Relaxed structures from a DFT study of these cases:
- the reaction N-H* + HfCl4 → N-HfCl3* + HCl at a full inhibitor layer of butanal (bound by butanal → C4H8O*; 0.9 per nm²) on amorphous Si3N4 with 4.3 NH2 and 4.3 NH per nm²
- HfCl4 adsorbed on a full inhibitor layer of butanal (bound by butanal → C4H8O*; 0.9 per nm²) on amorphous Si3N4 with 4.3 NH2 and 4.3 NH per nm²

They can include metastable forms and reference structures, such as a clean host or a free molecule. Learned potentials proposed many of the starting structures, and made any amorphous part.

A slab (C4Cl4H36HfN46OSi31), relaxed in r2SCAN+rVV10 with the first 39 atoms held:
123
Lattice="10.7284 0 0 0.5929 10.8538 0 0 0 27.5" pbc="T T F"
H 2.188 4.547 6
H 5.754 2.33 6.18
H 10.494 4.261 6.169
H 3.997 7.335 6.398
H 6.981 8.052 6.417
H 3.483 2.948 6.589
H 6.258 10.457 6.727
H 5.228 4.859 6.786
Si 1.007 4.577 6.898
H 1.956 8.568 7.009
H 10.335 1.802 7.178
N 3.734 6.919 7.282
Si 5.192 1.868 7.478
N 3.711 2.662 7.536
N 8.811 6.255 7.483
H 2.967 10.382 7.474
N 5.474 0.144 7.553
H 8.732 0.884 7.605
H 11.187 8.916 7.608
N 0.959 6.191 7.706
Si 7.428 7.49 7.714
N 8.138 0.096 7.828
Si 4.791 5.75 7.882
Si 2.231 7.385 7.867
N 10.335 8.554 8.019
N 1.193 3.546 8.275
Si 10.277 6.88 8.401
N 3.258 10.443 8.433
Si 10.619 2.415 8.501
N 6.178 6.616 8.522
Si 6.697 0.455 8.707
N 6.376 2.136 8.839
Si 2.889 3.427 8.774
Si 9.291 9.658 8.783
Si 8.696 4.95 8.914
N 7.897 8.588 8.904
N 9.094 3.269 8.985
N 3.942 4.813 9.137
N 2.371 7.853 9.543
Si 2.24 0.795 9.612
N 0.53 1.124 9.597
Si 3.467 9.267 9.633
Si 7.502 3.026 9.83
N 9.807 5.972 9.8
N 7.272 4.741 9.886
N 3.083 2.251 9.979
N 4.976 8.673 9.969
Si 6.63 8.937 10.014
Si 6.392 6.185 10.208
N 7.13 10.542 10.316
N 9.725 10.466 10.334
Si 3.893 5.106 10.813
N 3.349 10.551 10.823
Si 10.566 0.217 11.01
Si 1.956 7.113 11.128
N 6.899 7.613 11.117
N 4.975 6.286 11.216
N 2.273 5.376 11.275
N 7.824 2.438 11.427
Si 10.017 5.785 11.472
Si 8.433 10.34 11.475
Si 3.681 2.462 11.586
N 4.629 3.816 11.573
Si 4.771 7.959 11.585
N 11.11 7.08 11.834
N 10.506 4.165 11.913
N 3.079 8.017 12.102
N 0.878 9.691 12.075
N 4.773 1.281 12.171
N 8.853 8.831 12.207
Si 4.381 10.747 12.247
N 10.53 1.403 12.282
Si 9.435 2.772 12.29
H 5.134 4.001 12.439
Si 1.453 4.266 12.35
Si 6.478 1.779 12.518
N 2.239 2.745 12.525
N 8.652 6.04 12.469
Si 7.831 7.523 12.537
Si 10.473 8.508 12.584
N 5.237 9.314 12.593
N 7.417 0.391 12.879
Si 2.306 9.338 12.997
Si 1.327 1.456 13.211
N 2.392 0.082 13.31
H 8.575 5.415 13.261
H 5.773 9.18 13.445
N 6.206 2.933 13.731
H 7.841 10.652 13.681
N 9.003 3.088 13.91
N 1.605 4.924 14.019
H 6.962 3.495 14.086
H 2.545 5.323 14.074
N 7.028 7.681 14.055
H 0.98 5.719 14.167
O 10.348 8.335 14.231
H 6.371 6.967 14.346
H 5.429 2.832 14.37
H 8.505 2.408 14.465
H 9.489 3.758 14.493
N 1.918 8.657 14.524
H 2.258 7.741 14.784
H 7.688 7.835 14.811
N 0.858 1.906 14.886
H 10.572 1.876 14.975
H 11.196 10.043 14.988
C 0.623 8.952 15.06
H 1.241 1.195 15.511
Cl 3.695 2.666 15.682
Hf 1.621 3.799 16.128
Cl 10.152 4.853 16.248
C 11.155 8.522 16.494
H 0.6 7.444 16.563
Cl 2.783 5.749 16.845
H 10.105 8.689 16.755
H 2.377 9.115 17.168
H 1.146 10.348 17.378
C 1.334 9.27 17.46
Cl 1.175 2.559 18.076
C 1.128 8.829 18.902
H 1.356 7.768 19.017
H 10.822 8.985 19.217
H 1.772 9.388 19.581

A slab (C4Cl4H36HfN46OSi31), relaxed in r2SCAN+rVV10 with the first 39 atoms held:
123
Lattice="10.7284 0 0 0.5929 10.8538 0 0 0 27.5" pbc="T T F"
H 2.188 4.547 6
H 5.754 2.33 6.18
H 10.494 4.261 6.169
H 3.997 7.335 6.398
H 6.981 8.052 6.417
H 3.483 2.948 6.589
H 6.258 10.457 6.727
H 5.228 4.859 6.786
Si 1.007 4.577 6.898
H 1.956 8.568 7.009
H 10.335 1.802 7.178
N 3.734 6.919 7.282
Si 5.192 1.868 7.478
N 3.711 2.662 7.536
N 8.811 6.255 7.483
H 2.967 10.382 7.474
N 5.474 0.144 7.553
H 8.732 0.884 7.605
H 11.187 8.916 7.608
N 0.959 6.191 7.706
Si 7.428 7.49 7.714
N 8.138 0.096 7.828
Si 4.791 5.75 7.882
Si 2.231 7.385 7.867
N 10.335 8.554 8.019
N 1.193 3.546 8.275
Si 10.277 6.88 8.401
N 3.258 10.443 8.433
Si 10.619 2.415 8.501
N 6.178 6.616 8.522
Si 6.697 0.455 8.707
N 6.376 2.136 8.839
Si 2.889 3.427 8.774
Si 9.291 9.658 8.783
Si 8.696 4.95 8.914
N 7.897 8.588 8.904
N 9.094 3.269 8.985
N 3.942 4.813 9.137
N 2.371 7.853 9.543
Si 2.25 0.8 9.616
N 0.54 1.137 9.611
Si 3.468 9.264 9.634
Si 7.497 3.039 9.83
N 9.788 5.984 9.802
N 7.269 4.744 9.878
N 4.978 8.66 9.948
N 3.078 2.273 10.008
Si 6.625 8.936 10.007
Si 6.393 6.188 10.206
N 7.128 10.545 10.309
N 9.726 10.494 10.314
Si 3.881 5.101 10.814
N 3.372 10.557 10.812
Si 10.563 0.226 11.013
Si 1.966 7.091 11.12
N 6.906 7.612 11.114
N 4.978 6.275 11.206
N 2.264 5.355 11.27
N 7.786 2.512 11.474
Si 10.013 5.777 11.467
Si 8.443 10.31 11.45
Si 3.639 2.476 11.634
Si 4.778 7.952 11.572
N 4.622 3.828 11.654
N 0.395 7.063 11.826
N 10.49 4.143 11.854
N 0.899 9.694 12.049
N 3.093 8.017 12.059
N 4.76 1.292 12.18
N 8.904 8.821 12.153
Si 4.388 10.731 12.238
N 10.496 1.393 12.311
Si 9.436 2.778 12.287
Si 1.435 4.302 12.425
Si 6.473 1.722 12.484
N 8.64 6.041 12.482
Si 7.853 7.555 12.526
N 2.23 2.753 12.62
H 4.83 4.18 12.58
Si 10.509 8.503 12.564
N 5.246 9.308 12.567
N 7.356 0.327 12.817
Si 2.326 9.316 12.973
N 2.408 0.051 13.3
Si 1.312 1.42 13.259
H 8.75 5.683 13.424
H 5.857 9.185 13.374
H 8.131 10.803 13.737
H 6.503 3.701 13.762
N 6.329 2.715 13.953
N 9.112 3.07 14.037
N 1.486 5.037 13.982
N 7.103 7.842 14.037
H 0.915 5.86 14.131
H 9.107 4.081 14.164
O 10.366 8.313 14.204
H 5.389 2.656 14.34
N 1.967 8.501 14.44
H 10.024 2.789 14.468
H 6.584 7.098 14.485
H 2.261 7.53 14.465
H 7.762 8.216 14.714
H 1.422 4.426 14.785
N 0.793 1.817 14.857
C 0.709 8.717 15.085
H 0.149 1.163 15.295
H 0.585 9.794 15.257
H 1.537 1.999 15.521
Cl 7.279 5.073 15.681
Cl 8.399 0.331 15.779
Hf 7.728 2.653 15.862
H 0.726 6.913 16.226
C 0.56 7.985 16.4
H 10.251 8.093 16.729
Cl 5.742 2.209 17.054
H 2.54 8.417 17.116
Cl 9.47 3.161 17.369
C 1.51 8.499 17.473
H 1.321 9.567 17.631
H 1.549 6.683 18.658
C 1.348 7.749 18.788
H 11.061 7.848 19.175
H 2.034 8.127 19.547

A slab (C4Cl4H36HfN46OSi31), relaxed in r2SCAN+rVV10 with the first 39 atoms held:
123
Lattice="10.7284 0 0 0.5929 10.8538 0 0 0 27.5" pbc="T T F"
H 2.188 4.547 6
H 5.754 2.33 6.18
H 10.494 4.261 6.169
H 3.997 7.335 6.398
H 6.981 8.052 6.417
H 3.483 2.948 6.589
H 6.258 10.457 6.727
H 5.228 4.859 6.786
Si 1.007 4.577 6.898
H 1.956 8.568 7.009
H 10.335 1.802 7.178
N 3.734 6.919 7.282
Si 5.192 1.868 7.478
N 3.711 2.662 7.536
N 8.811 6.255 7.483
H 2.967 10.382 7.474
N 5.474 0.144 7.553
H 8.732 0.884 7.605
H 11.187 8.916 7.608
N 0.959 6.191 7.706
Si 7.428 7.49 7.714
N 8.138 0.096 7.828
Si 4.791 5.75 7.882
Si 2.231 7.385 7.867
N 10.335 8.554 8.019
N 1.193 3.546 8.275
Si 10.277 6.88 8.401
N 3.258 10.443 8.433
Si 10.619 2.415 8.501
N 6.178 6.616 8.522
Si 6.697 0.455 8.707
N 6.376 2.136 8.839
Si 2.889 3.427 8.774
Si 9.291 9.658 8.783
Si 8.696 4.95 8.914
N 7.897 8.588 8.904
N 9.094 3.269 8.985
N 3.942 4.813 9.137
N 2.371 7.853 9.543
Si 2.242 0.795 9.612
N 0.532 1.125 9.597
Si 3.467 9.267 9.634
Si 7.502 3.026 9.831
N 9.807 5.973 9.802
N 7.272 4.741 9.886
N 3.084 2.251 9.98
N 4.976 8.671 9.969
Si 6.63 8.937 10.013
Si 6.393 6.185 10.208
N 7.13 10.543 10.315
N 9.723 10.471 10.332
Si 3.892 5.105 10.813
N 3.353 10.551 10.823
Si 10.566 0.22 11.006
Si 1.955 7.113 11.129
N 6.898 7.613 11.118
N 4.976 6.284 11.215
N 2.272 5.375 11.276
N 7.822 2.438 11.429
Si 10.018 5.787 11.474
Si 8.433 10.341 11.473
Si 3.682 2.462 11.587
N 4.63 3.817 11.574
Si 4.773 7.958 11.584
N 11.112 7.08 11.843
N 10.506 4.166 11.915
N 3.081 8.016 12.099
N 0.881 9.693 12.064
N 4.774 1.28 12.171
N 8.854 8.83 12.197
Si 4.383 10.747 12.247
N 10.529 1.404 12.281
Si 9.434 2.772 12.292
H 5.13 4.006 12.441
Si 1.453 4.265 12.352
Si 6.479 1.778 12.52
N 2.24 2.743 12.526
N 8.65 6.039 12.469
Si 7.833 7.524 12.535
Si 10.474 8.516 12.582
N 5.239 9.314 12.592
N 7.418 0.39 12.878
Si 2.308 9.337 12.989
Si 1.326 1.453 13.21
N 2.392 0.08 13.309
H 8.575 5.417 13.264
H 5.775 9.181 13.444
N 6.203 2.925 13.739
H 7.845 10.651 13.681
N 9 3.087 13.911
N 1.604 4.915 14.023
H 6.953 3.491 14.1
H 2.542 5.318 14.083
N 7.037 7.69 14.057
H 0.974 5.706 14.176
O 10.338 8.374 14.232
H 5.422 2.821 14.373
H 6.389 6.972 14.358
H 8.5 2.408 14.464
H 9.487 3.754 14.496
N 1.916 8.645 14.509
H 2.246 7.721 14.756
H 7.702 7.854 14.806
N 0.856 1.901 14.884
H 10.57 1.865 14.974
H 11.227 10.051 15.009
C 0.633 8.956 15.062
H 1.242 1.19 15.507
Cl 3.689 2.648 15.696
Hf 1.616 3.789 16.132
Cl 10.149 4.851 16.248
H 0.561 7.417 16.528
C 11.168 8.504 16.489
H 10.131 8.713 16.77
Cl 2.78 5.736 16.851
H 2.426 8.966 17.159
H 1.277 10.271 17.396
C 1.396 9.181 17.459
Cl 1.154 2.543 18.072
C 1.168 8.727 18.894
H 1.318 7.649 18.985
H 10.878 8.951 19.22
H 1.855 9.222 19.581

A slab (C4H36N46OSi31), relaxed in r2SCAN+rVV10 with the first 39 atoms held:
118
Lattice="10.7284 0 0 0.5929 10.8538 0 0 0 27.5" pbc="T T F"
H 2.188 4.547 6
H 5.754 2.33 6.18
H 10.494 4.261 6.169
H 3.997 7.335 6.398
H 6.981 8.052 6.417
H 3.483 2.948 6.589
H 6.258 10.457 6.727
H 5.228 4.859 6.786
Si 1.007 4.577 6.898
H 1.956 8.568 7.009
H 10.335 1.802 7.178
N 3.734 6.919 7.282
Si 5.192 1.868 7.478
N 3.711 2.662 7.536
N 8.811 6.255 7.483
H 2.967 10.382 7.474
N 5.474 0.144 7.553
H 8.732 0.884 7.605
H 11.187 8.916 7.608
N 0.959 6.191 7.706
Si 7.428 7.49 7.714
N 8.138 0.096 7.828
Si 4.791 5.75 7.882
Si 2.231 7.385 7.867
N 10.335 8.554 8.019
N 1.193 3.546 8.275
Si 10.277 6.88 8.401
N 3.258 10.443 8.433
Si 10.619 2.415 8.501
N 6.178 6.616 8.522
Si 6.697 0.455 8.707
N 6.376 2.136 8.839
Si 2.889 3.427 8.774
Si 9.291 9.658 8.783
Si 8.696 4.95 8.914
N 7.897 8.588 8.904
N 9.094 3.269 8.985
N 3.942 4.813 9.137
N 2.371 7.853 9.543
Si 2.241 0.798 9.614
N 0.528 1.118 9.594
Si 3.468 9.265 9.632
Si 7.5 3.029 9.835
N 9.796 5.988 9.791
N 7.273 4.74 9.886
N 3.068 2.262 10.001
N 4.98 8.667 9.96
Si 6.632 8.936 10.012
Si 6.396 6.182 10.203
N 7.131 10.542 10.319
N 9.724 10.462 10.339
Si 3.892 5.096 10.821
N 3.36 10.552 10.819
Si 10.563 0.229 11.014
Si 1.965 7.097 11.123
N 6.911 7.607 11.109
N 4.984 6.276 11.214
N 2.28 5.365 11.298
N 7.811 2.461 11.45
Si 10.028 5.778 11.45
Si 8.435 10.33 11.479
Si 3.657 2.469 11.621
N 4.637 3.808 11.589
Si 4.777 7.951 11.571
N 10.508 4.149 11.804
N 0.386 7.082 11.82
N 3.091 8.017 12.075
N 0.882 9.7 12.076
N 4.77 1.285 12.191
N 8.86 8.827 12.232
Si 4.394 10.737 12.238
N 10.528 1.413 12.281
Si 9.456 2.791 12.269
Si 1.423 4.27 12.395
Si 6.479 1.772 12.527
H 5.104 4.029 12.463
N 8.678 6.035 12.471
Si 7.843 7.508 12.524
N 2.241 2.748 12.603
Si 10.488 8.507 12.581
N 5.262 9.306 12.57
N 7.419 0.386 12.876
Si 2.321 9.33 12.969
H 8.524 5.343 13.193
N 2.421 0.046 13.315
Si 1.314 1.417 13.27
H 5.785 9.17 13.428
H 7.873 10.654 13.689
N 6.223 2.877 13.811
N 9.077 3.214 13.918
N 1.248 4.864 14.021
N 7.019 7.648 14.043
H 0.8 5.766 14.134
H 7.025 3.344 14.212
O 10.378 8.31 14.235
H 9.839 3.756 14.317
H 6.368 6.916 14.298
H 2.199 7.532 14.423
H 8.885 2.422 14.52
H 5.487 2.678 14.47
N 1.978 8.521 14.459
H 2.059 4.799 14.622
H 7.684 7.768 14.8
N 0.859 1.56 14.921
C 0.715 8.754 15.091
H 0.432 2.413 15.246
H 0.6 9.838 15.233
H 1.593 1.276 15.555
H 0.736 6.969 16.259
C 0.583 8.045 16.424
H 10.282 8.162 16.776
H 2.579 8.467 17.082
C 1.561 8.563 17.469
H 1.391 9.636 17.614
H 1.619 6.765 18.68
C 1.433 7.835 18.8
H 11.158 7.948 19.218
H 2.144 8.215 19.535

A slab (C4H36N46OSi31), relaxed in r2SCAN+rVV10 with the first 39 atoms held:
118
Lattice="10.7284 0 0 0.5929 10.8538 0 0 0 27.5" pbc="T T F"
H 2.188 4.547 6
H 5.754 2.33 6.18
H 10.494 4.261 6.169
H 3.997 7.335 6.398
H 6.981 8.052 6.417
H 3.483 2.948 6.589
H 6.258 10.457 6.727
H 5.228 4.859 6.786
Si 1.007 4.577 6.898
H 1.956 8.568 7.009
H 10.335 1.802 7.178
N 3.734 6.919 7.282
Si 5.192 1.868 7.478
N 3.711 2.662 7.536
N 8.811 6.255 7.483
H 2.967 10.382 7.474
N 5.474 0.144 7.553
H 8.732 0.884 7.605
H 11.187 8.916 7.608
N 0.959 6.191 7.706
Si 7.428 7.49 7.714
N 8.138 0.096 7.828
Si 4.791 5.75 7.882
Si 2.231 7.385 7.867
N 10.335 8.554 8.019
N 1.193 3.546 8.275
Si 10.277 6.88 8.401
N 3.258 10.443 8.433
Si 10.619 2.415 8.501
N 6.178 6.616 8.522
Si 6.697 0.455 8.707
N 6.376 2.136 8.839
Si 2.889 3.427 8.774
Si 9.291 9.658 8.783
Si 8.696 4.95 8.914
N 7.897 8.588 8.904
N 9.094 3.269 8.985
N 3.942 4.813 9.137
N 2.371 7.853 9.543
Si 2.24 0.798 9.615
N 0.528 1.118 9.594
Si 3.468 9.266 9.633
Si 7.501 3.028 9.835
N 9.796 5.986 9.79
N 7.274 4.74 9.887
N 3.068 2.263 10.001
N 4.98 8.669 9.961
Si 6.633 8.937 10.012
Si 6.395 6.182 10.203
N 7.133 10.542 10.32
N 9.727 10.458 10.342
Si 3.893 5.096 10.821
N 3.357 10.552 10.82
Si 10.567 0.225 11.017
Si 1.967 7.097 11.125
N 6.91 7.608 11.11
N 4.984 6.277 11.214
N 2.282 5.366 11.3
N 7.815 2.46 11.449
Si 10.029 5.776 11.448
Si 8.437 10.331 11.481
Si 3.658 2.47 11.62
N 4.64 3.808 11.586
Si 4.779 7.951 11.572
N 10.511 4.147 11.804
N 0.386 7.081 11.812
N 3.091 8.018 12.079
N 0.881 9.696 12.085
N 4.77 1.286 12.192
N 8.858 8.828 12.238
Si 4.394 10.738 12.239
N 10.534 1.411 12.283
Si 9.461 2.788 12.269
Si 1.425 4.273 12.398
Si 6.481 1.774 12.526
H 5.105 4.027 12.463
N 8.684 6.038 12.474
Si 7.841 7.507 12.527
N 2.245 2.754 12.604
Si 10.487 8.499 12.58
N 5.262 9.307 12.572
N 7.421 0.389 12.879
Si 2.323 9.33 12.976
H 8.523 5.343 13.192
N 2.422 0.049 13.317
Si 1.32 1.422 13.273
H 5.775 9.168 13.436
H 7.87 10.655 13.688
N 6.227 2.888 13.805
N 9.08 3.209 13.919
N 1.244 4.869 14.024
N 7.008 7.633 14.043
H 0.783 5.765 14.134
H 7.04 3.339 14.204
O 10.391 8.278 14.232
H 9.836 3.763 14.314
H 6.345 6.904 14.278
H 8.908 2.414 14.523
H 5.5 2.683 14.473
H 2.192 7.554 14.468
N 1.981 8.546 14.48
H 2.058 4.823 14.622
H 7.666 7.73 14.809
N 0.87 1.584 14.926
C 0.702 8.8 15.076
H 0.571 9.89 15.14
H 0.494 2.466 15.24
H 1.6 1.278 15.555
H 0.778 7.12 16.395
C 0.554 8.194 16.457
H 10.233 8.281 16.756
H 2.491 8.789 17.163
C 1.449 8.871 17.487
H 1.216 9.942 17.499
H 1.544 7.231 18.905
C 1.281 8.292 18.884
H 10.974 8.379 19.224
H 1.913 8.807 19.61

A slab (C4Cl4H36HfN46OSi31), relaxed in r2SCAN+rVV10 with the first 39 atoms held:
123
Lattice="10.7284 0 0 0.5929 10.8538 0 0 0 27.5" pbc="T T F"
H 2.188 4.547 6
H 5.754 2.33 6.18
H 10.494 4.261 6.169
H 3.997 7.335 6.398
H 6.981 8.052 6.417
H 3.483 2.948 6.589
H 6.258 10.457 6.727
H 5.228 4.859 6.786
Si 1.007 4.577 6.898
H 1.956 8.568 7.009
H 10.335 1.802 7.178
N 3.734 6.919 7.282
Si 5.192 1.868 7.478
N 3.711 2.662 7.536
N 8.811 6.255 7.483
H 2.967 10.382 7.474
N 5.474 0.144 7.553
H 8.732 0.884 7.605
H 11.187 8.916 7.608
N 0.959 6.191 7.706
Si 7.428 7.49 7.714
N 8.138 0.096 7.828
Si 4.791 5.75 7.882
Si 2.231 7.385 7.867
N 10.335 8.554 8.019
N 1.193 3.546 8.275
Si 10.277 6.88 8.401
N 3.258 10.443 8.433
Si 10.619 2.415 8.501
N 6.178 6.616 8.522
Si 6.697 0.455 8.707
N 6.376 2.136 8.839
Si 2.889 3.427 8.774
Si 9.291 9.658 8.783
Si 8.696 4.95 8.914
N 7.897 8.588 8.904
N 9.094 3.269 8.985
N 3.942 4.813 9.137
N 2.371 7.853 9.543
Si 2.251 0.798 9.613
N 0.539 1.127 9.595
Si 3.476 9.266 9.632
Si 7.495 3.031 9.835
N 9.791 5.989 9.797
N 7.273 4.741 9.885
N 3.085 2.26 9.988
N 4.986 8.666 9.967
Si 6.639 8.932 10.021
Si 6.396 6.184 10.205
N 7.136 10.542 10.318
N 9.73 10.483 10.328
Si 3.904 5.097 10.823
N 3.371 10.553 10.814
Si 10.579 0.217 11.006
Si 1.966 7.106 11.133
N 6.929 7.595 11.104
N 4.982 6.285 11.214
N 2.292 5.37 11.325
N 7.815 2.47 11.456
Si 10.012 5.788 11.456
Si 8.444 10.343 11.472
Si 3.69 2.468 11.596
N 4.667 3.811 11.581
Si 4.773 7.957 11.582
N 10.497 4.147 11.81
N 0.391 7.068 11.838
N 3.09 8.019 12.088
N 0.889 9.686 12.051
N 4.784 1.279 12.162
Si 9.472 2.76 12.223
N 8.866 8.84 12.2
Si 4.397 10.74 12.242
N 10.55 1.401 12.282
Si 1.422 4.25 12.352
H 5.101 4.038 12.473
N 8.663 6.03 12.489
Si 7.847 7.526 12.528
Si 6.48 1.766 12.556
N 2.261 2.76 12.554
Si 10.485 8.512 12.576
N 5.268 9.31 12.573
N 7.442 0.392 12.882
Si 2.317 9.337 12.974
N 2.408 0.059 13.292
Si 1.355 1.453 13.256
H 8.856 5.707 13.437
H 5.756 9.153 13.451
H 7.876 10.649 13.684
N 6.133 2.801 13.876
N 9.132 3.019 13.945
N 7.056 7.704 14.049
H 8.452 3.765 14.064
N 1.229 4.786 14.055
H 0.84 5.729 14.124
O 10.36 8.343 14.222
H 8.716 2.167 14.324
H 5.277 2.555 14.371
H 6.52 6.916 14.393
H 2.127 4.806 14.54
N 1.944 8.6 14.478
H 6.8 3.125 14.554
H 2.249 7.646 14.62
H 7.722 7.952 14.774
N 1.006 1.912 14.879
C 0.67 8.868 15.072
H 11.257 9.962 15.102
H 0.731 1.096 15.43
H 2.496 1.949 15.478
Hf 10.659 3.545 15.689
Cl 9.152 5.479 15.741
Cl 3.777 1.882 16.012
H 0.754 7.241 16.449
C 0.526 8.314 16.469
H 10.206 8.399 16.768
Cl 9.374 2.09 17.044
H 2.462 8.975 17.134
Cl 1.473 4.422 17.237
C 1.423 9.029 17.472
H 1.16 10.093 17.494
H 1.577 7.386 18.876
C 1.295 8.441 18.871
H 10.996 8.51 19.233
H 1.935 8.966 19.58

A slab (C4Cl3H35HfN46OSi31), relaxed in r2SCAN+rVV10 with the first 39 atoms held:
121
Lattice="10.7284 0 0 0.5929 10.8538 0 0 0 27.5" pbc="T T F"
H 2.188 4.547 6
H 5.754 2.33 6.18
H 10.494 4.261 6.169
H 3.997 7.335 6.398
H 6.981 8.052 6.417
H 3.483 2.948 6.589
H 6.258 10.457 6.727
H 5.228 4.859 6.786
Si 1.007 4.577 6.898
H 1.956 8.568 7.009
H 10.335 1.802 7.178
N 3.734 6.919 7.282
Si 5.192 1.868 7.478
N 3.711 2.662 7.536
N 8.811 6.255 7.483
H 2.967 10.382 7.474
N 5.474 0.144 7.553
H 8.732 0.884 7.605
H 11.187 8.916 7.608
N 0.959 6.191 7.706
Si 7.428 7.49 7.714
N 8.138 0.096 7.828
Si 4.791 5.75 7.882
Si 2.231 7.385 7.867
N 10.335 8.554 8.019
N 1.193 3.546 8.275
Si 10.277 6.88 8.401
N 3.258 10.443 8.433
Si 10.619 2.415 8.501
N 6.178 6.616 8.522
Si 6.697 0.455 8.707
N 6.376 2.136 8.839
Si 2.889 3.427 8.774
Si 9.291 9.658 8.783
Si 8.696 4.95 8.914
N 7.897 8.588 8.904
N 9.094 3.269 8.985
N 3.942 4.813 9.137
N 2.371 7.853 9.543
Si 2.252 0.799 9.61
N 0.542 1.125 9.585
Si 3.474 9.265 9.632
Si 7.492 3.032 9.835
N 9.79 5.992 9.798
N 7.273 4.742 9.884
N 3.088 2.26 9.987
N 4.985 8.667 9.963
Si 6.638 8.935 10.019
Si 6.395 6.185 10.205
N 7.137 10.543 10.318
N 9.732 10.486 10.322
Si 3.9 5.097 10.823
N 3.369 10.554 10.815
Si 10.581 0.222 10.998
Si 1.968 7.107 11.137
N 6.92 7.6 11.11
N 4.982 6.282 11.212
N 2.29 5.369 11.329
N 7.802 2.473 11.46
Si 10.013 5.793 11.459
Si 8.45 10.341 11.466
Si 3.68 2.468 11.598
N 4.664 3.81 11.587
Si 4.779 7.956 11.579
N 10.493 4.151 11.813
N 0.393 7.075 11.843
N 0.9 9.695 12.045
N 3.095 8.022 12.086
N 4.781 1.282 12.164
Si 9.469 2.763 12.22
N 8.875 8.837 12.186
Si 4.397 10.739 12.237
N 10.546 1.41 12.258
Si 1.418 4.248 12.364
H 5.094 4.058 12.472
N 8.661 6.031 12.488
Si 7.854 7.53 12.526
Si 6.478 1.753 12.553
N 2.255 2.753 12.555
Si 10.494 8.524 12.578
N 5.27 9.312 12.57
N 7.444 0.384 12.879
Si 2.324 9.341 12.976
N 2.424 0.063 13.307
Si 1.333 1.44 13.267
H 8.847 5.698 13.435
H 5.787 9.163 13.433
H 7.894 10.64 13.683
N 6.135 2.753 13.916
N 9.132 2.984 13.948
H 8.438 3.711 14.102
N 1.205 4.789 14.055
H 0.78 5.714 14.124
N 7.074 7.727 14.053
O 10.361 8.385 14.223
H 8.757 2.105 14.308
H 5.233 2.563 14.332
H 6.509 6.956 14.39
N 1.951 8.591 14.474
H 6.791 2.97 14.649
H 2.088 4.832 14.561
H 2.212 7.618 14.57
H 7.763 7.927 14.773
N 0.871 1.836 14.85
C 0.685 8.88 15.08
H 0.571 9.974 15.131
H 1.412 1.315 15.538
Hf 10.663 3.449 15.692
Cl 9.216 5.465 15.724
H 0.751 7.215 16.414
C 0.537 8.29 16.463
H 10.219 8.378 16.766
Cl 9.26 2.199 17.14
H 2.479 8.91 17.141
Cl 1.632 4.188 17.183
C 1.442 8.965 17.485
H 1.186 10.03 17.539
H 1.582 7.274 18.832
C 1.314 8.332 18.863
H 11.017 8.401 19.232
H 1.963 8.824 19.589
